Relaxed structures from a DFT study of interstitial H in a stack of monoclinic HfO2(010) between Pt(111) electrodes

They can include metastable forms and reference structures, such as a clean host or a free molecule. Learned potentials proposed many of the starting structures, and made any amorphous part.

A periodic cell (HHf56O112Pt80), relaxed in r2SCAN:
249
Lattice="10.9768 0 0 3.1423 9.7328 0 -0.1696 0.1661 30.4492" pbc="T T T"
Pt 6.228 4.587 0.01
Pt 11.837 4.754 0.005
Pt 6.638 9.647 0.02
Pt 7.546 2.184 0.087
Pt 10.288 2.307 0.06
Pt 9.049 4.79 0.07
Pt 5.123 7.122 0.113
Pt 10.543 7.226 0.063
Pt 3.789 9.649 0.113
Pt 9.326 9.61 0.064
Pt 11.987 9.566 0.139
Pt 2.327 7.165 0.211
Pt 2.179 3.905 2.25
Pt 0.723 1.502 2.321
Pt 3.467 1.461 2.27
Pt 4.923 3.857 2.254
Pt 7.688 3.865 2.337
Pt 10.427 3.905 2.348
Pt 3.698 6.29 2.321
Pt 6.44 6.29 2.29
Pt 5.153 8.794 2.311
Pt 6.173 1.436 2.395
Pt 9.168 6.315 2.388
Pt 11.906 6.343 2.422
Pt 7.903 8.746 2.388
Pt 8.947 1.453 2.457
Pt 10.627 8.766 2.482
Pt 13.382 8.766 2.457
Pt 3.562 3.014 4.525
Pt 5.053 5.443 4.545
Pt 2.095 0.593 4.607
Pt 6.315 3.001 4.596
Pt 11.803 3.031 4.623
Pt 2.322 5.453 4.608
Pt 7.801 5.468 4.601
Pt 6.51 7.888 4.58
Pt 4.831 0.575 4.657
Pt 10.339 0.602 4.711
Pt 9.065 3.043 4.684
Pt 10.546 5.466 4.694
Pt 3.779 7.886 4.651
Pt 9.286 7.903 4.688
Pt 12.039 7.901 4.746
Pt 7.599 0.602 4.771
Pt 3.684 4.609 6.801
Pt 6.476 4.615 6.786
Pt 5.175 7.04 6.835
Pt 2.204 2.142 6.883
Pt 4.932 2.142 6.85
Pt 11.908 4.61 6.923
Pt 7.959 7.02 6.887
Pt 3.861 9.446 6.938
Pt 6.61 9.406 6.911
Pt 7.748 2.216 6.992
Pt 10.445 2.174 6.986
Pt 9.191 4.603 6.988
Pt 2.446 7.036 7.019
Pt 10.661 7.057 7.002
Pt 9.354 9.469 7.018
Pt 12.114 9.472 7.077
Pt 5.124 3.824 8.979
Pt 3.553 1.223 9.139
Pt 6.363 1.421 9.145
Pt 2.377 3.8 9.075
Pt 6.539 6.196 9.092
Pt 0.734 1.224 9.17
Pt 3.815 6.263 9.239
Pt 12.058 6.214 9.3
Pt 7.933 8.467 9.28
Pt 5.19 8.584 9.341
Pt 10.709 8.648 9.327
Pt 10.608 3.786 9.438
Pt 7.915 3.921 9.366
Pt 9.052 1.358 9.518
Pt 9.394 6.193 9.51
Pt 13.447 8.611 9.501
O 6.351 1.804 11.104
O 2.453 3.678 11.085
O 3.578 0.925 11.152
O 0.872 1.21 11.184
O 4.384 5.999 11.201
O 7.552 4.377 11.406
O 7.792 8.006 11.395
O 10.324 8.872 11.384
Hf 11.583 3.064 11.794
Hf 6.361 6.168 11.826
Hf 5.339 0.294 11.991
Hf 12.378 8.837 11.951
Hf 7.929 2.542 12.24
Hf 9.596 7.011 12.228
Hf 5.236 9.685 12.258
Hf 3.512 4.661 12.476
O 11.692 7.171 12.736
O 9.952 2.49 12.846
O 5.504 4.811 13.069
O 5.464 7.759 13.231
O 3.097 9.051 13.168
O 8.559 0.47 13.33
O 3.783 0.137 13.395
O 1.488 4.13 13.37
O 7.798 6.479 13.386
O 6.226 1.623 13.461
O 10.088 5.445 13.468
O 1.424 1.422 13.569
O 3.87 3.023 13.619
O 9.266 8.606 13.61
O 3.019 6.104 13.742
O 7.771 3.538 13.945
Hf 10.413 1.073 14.365
Hf 11.962 5.873 14.411
Hf 7.302 8.249 14.519
Hf 5.725 3.41 14.56
Hf 3.874 7.588 14.813
Hf 7.021 0.29 14.944
Hf 2.331 2.73 14.937
Hf 8.596 5.123 14.93
O 12.798 7.492 15.42
O 11.223 2.564 15.521
O 6.542 4.996 15.606
O 8.208 9.747 15.683
O 8.908 0.838 15.874
O 5.748 8.108 15.863
O 3.434 9.388 15.886
O 1.861 4.505 15.988
O 10.498 5.681 15.953
O 8.146 6.915 16.028
O 6.561 2.026 16.075
O 4.232 3.26 16.066
O 2.651 1.3 16.317
O 10.498 8.579 16.34
O 8.905 3.778 16.434
O 4.15 6.232 16.358
Hf 12.501 8.759 16.998
Hf 4.655 1.429 17.1
Hf 10.926 3.895 17.058
Hf 6.193 6.332 17.073
Hf 8.11 2.237 17.52
Hf 3.394 4.671 17.502
Hf 9.673 7.084 17.505
Hf 4.934 9.558 17.451
O 10.13 2.343 18.143
O 11.725 7.205 18.096
O 5.409 4.815 18.196
O 6.959 9.667 18.173
O 1.496 4.088 18.508
O 7.738 6.488 18.529
O 5.385 7.817 18.492
O 3.056 8.956 18.459
O 8.525 0.412 18.564
O 6.184 1.644 18.578
O 3.831 2.856 18.626
O 10.118 5.299 18.614
O 1.494 1.149 18.952
O 7.759 3.579 18.973
O 3.087 5.992 19.019
O 9.324 8.422 18.981
Hf 10.44 0.972 19.631
Hf 12.02 5.896 19.642
Hf 5.747 3.436 19.673
Hf 7.251 8.273 19.657
Hf 6.971 0.231 20.073
Hf 2.299 2.674 20.072
Hf 8.567 5.096 20.107
Hf 3.954 7.519 20.065
H 5.66 6.467 20.165
O 11.261 2.512 20.725
O 12.787 7.448 20.698
O 8.091 9.836 20.742
O 6.653 4.723 20.959
O 8.883 0.803 21.083
O 4.199 3.291 21.126
O 10.457 5.715 21.122
O 1.82 4.476 21.177
O 8.082 6.892 21.178
O 5.788 8.36 21.18
O 3.404 9.356 21.174
O 6.525 1.98 21.258
O 8.966 3.672 21.497
O 2.628 1.381 21.605
O 10.424 8.638 21.599
O 4.043 6.324 21.722
Hf 6.106 6.349 22.082
Hf 4.638 1.461 22.247
Hf 10.906 3.873 22.19
Hf 12.478 8.764 22.202
Hf 8.075 2.21 22.674
Hf 3.328 4.657 22.659
Hf 9.637 7.118 22.671
Hf 4.932 9.548 22.657
O 10.105 2.36 23.339
O 5.315 4.861 23.353
O 11.672 7.239 23.356
O 7.012 9.691 23.392
O 3.793 2.877 23.741
O 1.432 4.065 23.722
O 10.067 5.292 23.709
O 7.737 6.601 23.703
O 5.396 7.752 23.742
O 3.023 8.914 23.681
O 8.492 0.434 23.758
O 6.167 1.629 23.864
O 7.672 3.667 24
O 1.504 1.134 24.191
O 2.964 5.98 24.181
O 9.409 8.391 24.33
Hf 10.426 0.99 24.784
Hf 5.662 3.48 24.76
Hf 11.942 5.843 24.779
Hf 7.332 8.357 24.829
Hf 8.491 5.168 25.129
Hf 3.899 7.487 25.152
Hf 2.303 2.688 25.289
Hf 7.028 0.249 25.417
O 6.544 4.957 25.875
O 11.262 2.427 25.982
O 8.162 9.819 26.056
O 8.919 0.704 26.2
O 4.211 3.117 26.214
O 10.338 5.678 26.188
O 12.841 7.176 26.176
O 5.758 8.119 26.202
O 3.417 9.201 26.24
O 8.89 3.572 26.34
O 1.727 4.418 26.396
O 4.237 6.048 26.644
O 8.074 6.887 26.604
O 2.588 1.352 26.811
O 6.56 1.998 26.761
O 10.587 8.528 27.087
Hf 10.678 3.795 27.324
Hf 4.565 1.509 27.445
Hf 6.18 6.303 27.398
Hf 12.661 8.938 27.441
Hf 4.983 9.425 27.734
Hf 2.598 5.665 27.784
Hf 9.777 6.832 27.888
Hf 7.743 3.184 27.988
O 6.291 4.577 28.422
O 8.914 4.976 28.412
O 11.474 5.436 28.397
O 9.67 2.487 28.505
O 6.888 9.62 28.471
O 5.041 7.529 28.572
O 3.21 9.854 28.572
O 13.146 7.4 28.653
Pt 4.683 2.397 30.145
Pt 3.375 4.799 30.208
Pt 1.953 2.482 30.346
Pt 7.703 7.358 30.437

A periodic cell (HHf56O112Pt80), relaxed in r2SCAN:
249
Lattice="10.9768 0 0 3.1423 9.7328 0 -0.1696 0.1661 30.4492" pbc="T T T"
Pt 11.884 4.746 0.012
Pt 6.685 9.642 0.009
Pt 9.366 9.602 0.032
Pt 12.027 9.554 0.043
Pt 7.585 2.17 0.079
Pt 10.324 2.302 0.068
Pt 9.088 4.786 0.073
Pt 5.186 7.137 0.106
Pt 10.6 7.229 0.06
Pt 3.83 9.655 0.13
Pt 2.384 7.172 0.193
Pt 2.202 3.902 2.24
Pt 4.95 3.857 2.235
Pt 0.75 1.505 2.331
Pt 3.49 1.457 2.251
Pt 7.709 3.856 2.332
Pt 3.723 6.289 2.315
Pt 6.47 6.292 2.276
Pt 5.173 8.792 2.32
Pt 6.19 1.432 2.376
Pt 8.969 1.442 2.446
Pt 10.446 3.902 2.358
Pt 9.194 6.317 2.373
Pt 11.932 6.343 2.413
Pt 7.923 8.739 2.365
Pt 13.4 8.766 2.444
Pt 10.652 8.775 2.462
Pt 3.576 3.016 4.502
Pt 5.066 5.444 4.538
Pt 2.108 0.592 4.613
Pt 4.843 0.577 4.643
Pt 6.329 2.999 4.585
Pt 11.817 3.029 4.624
Pt 2.337 5.456 4.602
Pt 7.815 5.467 4.589
Pt 6.524 7.887 4.575
Pt 10.35 0.598 4.716
Pt 9.08 3.039 4.687
Pt 10.56 5.468 4.691
Pt 3.794 7.888 4.658
Pt 9.296 7.904 4.671
Pt 12.051 7.902 4.732
Pt 7.613 0.602 4.762
Pt 4.935 2.145 6.838
Pt 3.689 4.614 6.789
Pt 6.483 4.618 6.778
Pt 5.181 7.049 6.842
Pt 2.209 2.144 6.879
Pt 11.915 4.616 6.912
Pt 7.965 7.024 6.879
Pt 6.613 9.408 6.911
Pt 7.751 2.212 6.992
Pt 10.447 2.169 6.998
Pt 9.196 4.608 6.977
Pt 2.454 7.043 7.02
Pt 10.667 7.062 6.99
Pt 3.869 9.453 6.96
Pt 9.359 9.473 7.005
Pt 12.12 9.472 7.08
Pt 5.118 3.824 8.967
Pt 3.541 1.225 9.134
Pt 6.355 1.415 9.145
Pt 2.377 3.81 9.062
Pt 6.536 6.2 9.088
Pt 0.726 1.217 9.197
Pt 3.812 6.267 9.243
Pt 7.9 3.913 9.346
Pt 12.054 6.223 9.303
Pt 7.923 8.478 9.272
Pt 10.711 8.652 9.32
Pt 10.591 3.804 9.401
Pt 5.186 8.584 9.4
Pt 9.379 6.205 9.514
Pt 13.449 8.61 9.523
Pt 9.041 1.357 9.566
O 6.338 1.799 11.113
O 2.432 3.689 11.086
O 3.577 0.942 11.161
O 0.877 1.254 11.234
O 4.375 5.98 11.216
O 7.539 4.376 11.416
O 7.765 7.987 11.43
O 10.295 8.853 11.399
Hf 11.536 3.122 11.722
Hf 6.352 6.148 11.796
Hf 12.345 8.824 11.923
Hf 5.328 0.276 11.974
Hf 7.932 2.536 12.194
Hf 9.575 6.986 12.197
Hf 5.242 9.677 12.22
Hf 3.502 4.641 12.473
O 11.67 7.146 12.729
O 9.964 2.483 12.854
O 5.492 4.791 13.077
O 3.046 9.01 13.192
O 8.539 0.466 13.331
O 5.443 7.754 13.271
O 3.782 0.117 13.39
O 1.466 4.095 13.377
O 7.776 6.447 13.398
O 6.197 1.599 13.47
O 10.07 5.411 13.454
O 3.846 2.996 13.623
O 9.252 8.573 13.633
O 1.427 1.305 13.661
O 3 6.082 13.752
O 7.764 3.505 13.946
Hf 10.398 1.064 14.327
Hf 11.942 5.856 14.377
Hf 5.71 3.383 14.534
Hf 7.281 8.225 14.485
Hf 3.851 7.591 14.781
Hf 7.014 0.282 14.912
Hf 2.301 2.688 14.919
Hf 8.579 5.099 14.899
O 12.771 7.47 15.424
O 11.197 2.55 15.525
O 6.525 4.954 15.625
O 8.187 9.716 15.681
O 8.896 0.825 15.881
O 10.482 5.673 15.949
O 5.74 8.089 15.905
O 3.415 9.351 15.93
O 1.844 4.482 15.991
O 8.12 6.887 16.038
O 6.542 2.004 16.078
O 4.211 3.229 16.07
O 2.611 1.269 16.356
O 4.143 6.212 16.357
O 10.482 8.581 16.352
O 8.889 3.777 16.451
Hf 4.623 1.384 17.045
Hf 10.921 3.879 17.026
Hf 6.18 6.309 17.039
Hf 12.492 8.747 16.974
Hf 8.098 2.231 17.502
Hf 3.368 4.666 17.475
Hf 9.67 7.084 17.469
Hf 4.919 9.493 17.463
O 10.114 2.345 18.148
O 11.708 7.196 18.098
O 5.377 4.805 18.225
O 6.936 9.619 18.173
O 1.479 4.072 18.511
O 3.032 8.94 18.482
O 8.517 0.414 18.581
O 6.147 1.578 18.554
O 3.809 2.817 18.621
O 10.103 5.29 18.607
O 7.718 6.49 18.556
O 5.369 7.703 18.615
O 1.469 1.118 18.965
O 7.711 3.545 19.013
O 3.046 6.007 18.999
O 9.341 8.397 19.009
Hf 10.412 0.99 19.626
Hf 5.65 3.287 19.609
Hf 12.005 5.882 19.629
Hf 7.296 8.307 19.656
H 6.042 5.584 19.837
Hf 8.609 5.114 20.049
Hf 6.989 0.226 20.082
Hf 2.258 2.656 20.071
Hf 3.821 7.57 20.075
O 6.398 5.088 20.602
O 11.21 2.539 20.725
O 12.762 7.451 20.721
O 8.098 9.844 20.753
O 8.866 0.818 21.098
O 4.176 3.249 21.104
O 10.455 5.712 21.105
O 5.759 8.138 21.115
O 6.505 2.046 21.232
O 1.815 4.468 21.173
O 8.075 6.845 21.241
O 3.397 9.359 21.188
O 8.828 3.771 21.538
O 2.618 1.32 21.575
O 4.16 6.229 21.565
O 10.409 8.655 21.62
Hf 10.871 3.897 22.218
Hf 12.46 8.787 22.25
Hf 4.63 1.46 22.28
Hf 6.167 6.425 22.335
Hf 3.339 4.663 22.629
Hf 8.05 2.212 22.706
Hf 9.641 7.128 22.706
Hf 4.927 9.542 22.677
O 10.078 2.363 23.319
O 5.38 4.803 23.278
O 11.672 7.235 23.344
O 6.999 9.641 23.375
O 3.796 2.889 23.721
O 1.424 4.081 23.695
O 10.052 5.303 23.71
O 5.354 7.725 23.734
O 3.023 8.93 23.686
O 8.491 0.43 23.784
O 6.16 1.629 23.83
O 7.735 6.623 23.764
O 7.683 3.654 24.037
O 3.003 5.997 24.122
O 1.499 1.139 24.154
O 9.422 8.396 24.349
Hf 10.422 0.999 24.815
Hf 5.68 3.465 24.805
Hf 11.958 5.855 24.804
Hf 7.364 8.388 24.922
Hf 8.505 5.165 25.19
Hf 3.849 7.491 25.234
Hf 2.3 2.707 25.289
Hf 7.053 0.232 25.479
O 6.521 5.019 25.824
O 11.269 2.457 25.954
O 12.844 7.22 26.117
O 8.18 9.851 26.065
O 8.925 0.734 26.231
O 4.2 3.154 26.206
O 10.345 5.701 26.181
O 5.737 8.14 26.186
O 8.901 3.564 26.34
O 3.405 9.246 26.263
O 1.743 4.439 26.369
O 8.069 6.909 26.604
O 6.553 2.049 26.706
O 4.227 6.054 26.67
O 2.604 1.364 26.773
O 10.582 8.548 27.09
Hf 10.692 3.818 27.345
Hf 6.188 6.315 27.438
Hf 4.56 1.562 27.481
Hf 12.653 9.001 27.543
Hf 2.609 5.63 27.845
Hf 4.997 9.457 27.755
Hf 7.775 3.159 28.022
Hf 9.776 6.843 27.951
O 6.331 4.565 28.376
O 8.955 4.956 28.384
O 11.491 5.47 28.377
O 6.909 9.644 28.436
O 9.719 2.486 28.498
O 0.097 0.166 28.589
O 2.244 7.404 28.609
O 5.054 7.566 28.556
Pt 4.723 2.392 30.106
Pt 3.418 4.786 30.201
Pt 1.984 2.47 30.296
Pt 6.096 4.758 30.44
Pt 7.758 7.349 30.356

A periodic cell (HHf56O112Pt80), relaxed in r2SCAN:
249
Lattice="10.9768 0 0 3.1423 9.7328 0 -0.1696 0.1661 30.4492" pbc="T T T"
Pt 11.88 4.747 0.008
Pt 6.681 9.64 0.011
Pt 9.364 9.602 0.031
Pt 12.026 9.554 0.016
Pt 7.581 2.171 0.067
Pt 10.317 2.302 0.063
Pt 9.082 4.784 0.067
Pt 5.183 7.135 0.107
Pt 10.598 7.229 0.055
Pt 3.828 9.658 0.133
Pt 2.383 7.172 0.19
Pt 2.199 3.906 2.239
Pt 4.946 3.86 2.236
Pt 0.747 1.508 2.331
Pt 3.488 1.46 2.253
Pt 7.707 3.857 2.329
Pt 3.721 6.293 2.315
Pt 6.469 6.294 2.278
Pt 5.172 8.793 2.321
Pt 6.189 1.435 2.373
Pt 8.966 1.443 2.438
Pt 10.443 3.905 2.354
Pt 9.193 6.319 2.369
Pt 11.93 6.346 2.41
Pt 7.923 8.742 2.366
Pt 13.397 8.77 2.438
Pt 10.652 8.778 2.456
Pt 3.573 3.02 4.503
Pt 5.065 5.449 4.538
Pt 2.107 0.596 4.613
Pt 4.843 0.581 4.643
Pt 6.329 3.003 4.583
Pt 11.815 3.033 4.622
Pt 2.335 5.461 4.601
Pt 7.814 5.471 4.588
Pt 6.524 7.891 4.576
Pt 10.348 0.602 4.711
Pt 9.079 3.043 4.685
Pt 10.559 5.471 4.689
Pt 3.793 7.893 4.657
Pt 9.295 7.907 4.669
Pt 12.05 7.907 4.727
Pt 7.612 0.607 4.758
Pt 4.934 2.15 6.837
Pt 3.687 4.618 6.788
Pt 6.482 4.621 6.778
Pt 5.18 7.053 6.842
Pt 2.207 2.148 6.879
Pt 11.913 4.62 6.911
Pt 7.965 7.028 6.878
Pt 6.612 9.412 6.91
Pt 7.749 2.216 6.991
Pt 10.445 2.173 6.995
Pt 9.195 4.612 6.977
Pt 2.453 7.048 7.018
Pt 10.666 7.066 6.987
Pt 3.867 9.457 6.956
Pt 9.358 9.477 7.002
Pt 12.118 9.477 7.076
Pt 5.116 3.827 8.966
Pt 3.538 1.227 9.135
Pt 6.352 1.419 9.145
Pt 2.374 3.812 9.063
Pt 6.534 6.203 9.087
Pt 0.722 1.22 9.193
Pt 3.809 6.27 9.242
Pt 7.898 3.917 9.348
Pt 12.051 6.227 9.299
Pt 7.919 8.481 9.271
Pt 10.707 8.655 9.319
Pt 10.589 3.807 9.405
Pt 5.182 8.587 9.399
Pt 9.377 6.209 9.513
Pt 13.444 8.613 9.521
Pt 9.038 1.361 9.564
O 6.337 1.803 11.114
O 2.431 3.69 11.087
O 3.575 0.945 11.162
O 0.871 1.251 11.227
O 4.374 5.984 11.214
O 7.535 4.384 11.417
O 7.762 7.992 11.431
O 10.292 8.859 11.398
Hf 11.537 3.119 11.725
Hf 6.349 6.157 11.799
Hf 12.343 8.831 11.923
Hf 5.325 0.282 11.978
Hf 7.928 2.543 12.196
Hf 9.571 6.994 12.2
Hf 5.239 9.681 12.22
Hf 3.498 4.649 12.473
O 11.666 7.154 12.73
O 9.96 2.49 12.855
O 5.487 4.805 13.084
O 3.043 9.017 13.191
O 8.536 0.472 13.332
O 5.44 7.76 13.27
O 3.778 0.122 13.393
O 1.462 4.103 13.375
O 7.772 6.455 13.405
O 6.196 1.607 13.472
O 10.065 5.421 13.459
O 1.422 1.321 13.65
O 3.845 3.004 13.622
O 9.25 8.581 13.633
O 2.994 6.09 13.749
O 7.759 3.517 13.946
Hf 10.396 1.068 14.328
Hf 11.938 5.863 14.378
Hf 5.71 3.394 14.537
Hf 7.278 8.232 14.492
Hf 3.851 7.593 14.785
Hf 7.012 0.288 14.914
Hf 2.3 2.693 14.916
Hf 8.574 5.107 14.907
O 12.771 7.471 15.43
O 11.199 2.547 15.53
O 6.526 4.956 15.642
O 8.188 9.722 15.684
O 8.895 0.83 15.883
O 5.739 8.093 15.906
O 3.414 9.357 15.925
O 1.839 4.486 15.988
O 10.48 5.678 15.952
O 8.117 6.894 16.05
O 6.541 2.009 16.082
O 4.211 3.238 16.068
O 2.616 1.274 16.346
O 10.481 8.582 16.348
O 8.893 3.772 16.443
O 4.144 6.215 16.353
Hf 4.623 1.394 17.047
Hf 10.917 3.881 17.027
Hf 12.489 8.752 16.974
Hf 6.178 6.316 17.06
Hf 8.094 2.239 17.505
Hf 3.358 4.671 17.468
Hf 9.668 7.09 17.475
Hf 4.918 9.504 17.457
O 11.701 7.211 18.109
O 10.106 2.357 18.164
O 5.363 4.832 18.243
O 6.937 9.633 18.174
O 1.472 4.076 18.511
O 3.028 8.946 18.479
O 8.509 0.425 18.585
O 6.141 1.608 18.567
O 3.798 2.834 18.61
O 10.102 5.295 18.606
O 7.713 6.485 18.576
O 5.367 7.729 18.6
O 1.468 1.127 18.957
O 7.697 3.583 18.987
O 3.032 6.018 18.978
O 9.332 8.414 18.999
Hf 10.418 0.988 19.627
Hf 5.645 3.352 19.574
Hf 12.002 5.881 19.625
Hf 7.291 8.305 19.646
Hf 6.983 0.238 20.084
Hf 2.266 2.658 20.07
Hf 8.612 5.115 20.058
Hf 3.834 7.556 20.058
O 11.233 2.516 20.741
O 12.779 7.428 20.734
O 8.101 9.839 20.756
O 6.529 4.82 20.928
O 8.876 0.803 21.106
O 4.186 3.249 21.101
O 10.449 5.71 21.106
O 5.757 8.148 21.11
O 1.817 4.467 21.171
O 8.054 6.845 21.226
O 3.403 9.345 21.183
O 6.522 2.046 21.257
O 8.883 3.715 21.511
O 4.197 6.193 21.521
O 2.63 1.319 21.571
H 6.69 4.17 21.631
O 10.414 8.648 21.609
Hf 10.88 3.886 22.214
Hf 12.47 8.769 22.244
Hf 4.64 1.456 22.274
Hf 6.153 6.466 22.326
Hf 3.344 4.66 22.632
Hf 8.085 2.168 22.721
Hf 9.638 7.13 22.703
Hf 4.926 9.553 22.675
O 10.092 2.358 23.344
O 5.351 4.847 23.338
O 11.659 7.236 23.346
O 7.003 9.64 23.372
O 3.803 2.885 23.716
O 1.433 4.076 23.701
O 10.051 5.299 23.7
O 5.347 7.741 23.736
O 3.025 8.933 23.686
O 8.501 0.409 23.797
O 6.173 1.62 23.846
O 7.73 6.627 23.758
O 7.669 3.679 23.972
O 2.988 6.024 24.092
O 1.506 1.137 24.16
O 9.421 8.394 24.347
Hf 10.43 0.985 24.831
Hf 5.681 3.459 24.803
Hf 11.958 5.853 24.798
Hf 7.364 8.388 24.921
Hf 8.506 5.16 25.177
Hf 3.843 7.489 25.236
Hf 2.306 2.702 25.291
Hf 7.053 0.224 25.487
O 6.545 4.981 25.849
O 11.282 2.442 25.969
O 12.847 7.202 26.122
O 8.182 9.843 26.071
O 8.925 0.73 26.24
O 4.202 3.146 26.206
O 10.342 5.696 26.172
O 5.737 8.132 26.186
O 8.907 3.549 26.313
O 3.401 9.237 26.273
O 1.744 4.435 26.365
O 8.069 6.906 26.591
O 6.553 2.04 26.71
O 4.235 6.04 26.655
O 2.611 1.353 26.773
O 10.58 8.543 27.094
Hf 10.692 3.816 27.335
Hf 6.192 6.308 27.434
Hf 4.563 1.556 27.484
Hf 12.646 9.018 27.576
Hf 2.609 5.633 27.832
Hf 5.002 9.447 27.756
Hf 9.777 6.838 27.947
Hf 7.773 3.166 28.006
O 6.324 4.564 28.387
O 8.948 4.956 28.365
O 11.489 5.469 28.37
O 6.913 9.637 28.441
O 9.714 2.489 28.49
O 0.11 0.175 28.592
O 2.252 7.404 28.605
O 5.053 7.554 28.553
Pt 4.717 2.391 30.11
Pt 3.411 4.786 30.197
Pt 1.98 2.471 30.301
Pt 6.09 4.754 30.444
Pt 7.756 7.347 30.355
